Relaxed structures from a DFT study of gaseous MoO2Cl(NEtMe); name: chloro(ethylmethylamido)dioxomolybdenum

They can include metastable forms and fragments. An ion may have rearranged or come apart. Learned potentials proposed many of the starting structures.

The neutral form of MoO2Cl(NEtMe) (3 C, 1 Cl, 8 H, 1 Mo, 1 N and 2 O atoms, singlet), relaxed in ωB97X-D3(BJ):
16
pbc="F F F"
Mo 1.446 0.55 -1.375
O 2.645 -0.371 -0.649
O 1.09 -0.002 -2.914
Cl 2.063 2.744 -1.433
C -0.08 -1.306 1.493
C 0.004 0.173 1.133
N -0.113 0.41 -0.313
C -1.467 0.38 -0.85
H -1.035 -1.749 1.172
H 0.741 -1.86 1.013
H 0.005 -1.438 2.583
H 0.962 0.59 1.48
H -0.79 0.754 1.634
H -1.969 -0.569 -0.599
H -2.057 1.213 -0.431
H -1.445 0.482 -1.943

The cation of MoO2Cl(NEtMe) (3 C, 1 Cl, 8 H, 1 Mo, 1 N and 2 O atoms, charge +1, doublet), relaxed in ωB97X-D3(BJ):
16
pbc="F F F"
Mo 1.208 -1.281 -0.751
O 2.084 -1.639 0.603
O 0.601 -2.705 -1.32
Cl 2.37 -0.21 -2.307
C 0.981 1.478 0.816
C -0.438 1.004 0.557
N -0.517 -0.264 -0.135
C -1.825 -0.834 -0.355
H 1.549 1.599 -0.122
H 0.955 2.467 1.294
H 1.521 0.801 1.495
H -1.014 1.726 -0.058
H -1.023 0.894 1.493
H -2.622 -0.104 -0.157
H -1.936 -1.701 0.326
H -1.893 -1.232 -1.38

The anion of MoO2Cl(NEtMe) (3 C, 1 Cl, 8 H, 1 Mo, 1 N and 2 O atoms, charge -1, doublet), relaxed in ωB97X-D3(BJ):
16
pbc="F F F"
Mo 1.862 -0.082 -1.05
O 1.968 -1.791 -1.007
O 2.201 0.672 -2.553
Cl 2.953 0.951 0.8
C -0.585 -0.531 1.722
C -0.407 0.717 0.848
N 0.016 0.434 -0.51
C -1.055 -0.027 -1.367
H -1.332 -1.221 1.296
H 0.371 -1.075 1.795
H -0.912 -0.261 2.742
H 0.34 1.374 1.319
H -1.362 1.284 0.821
H -1.455 -1.025 -1.084
H -1.907 0.686 -1.364
H -0.697 -0.106 -2.406
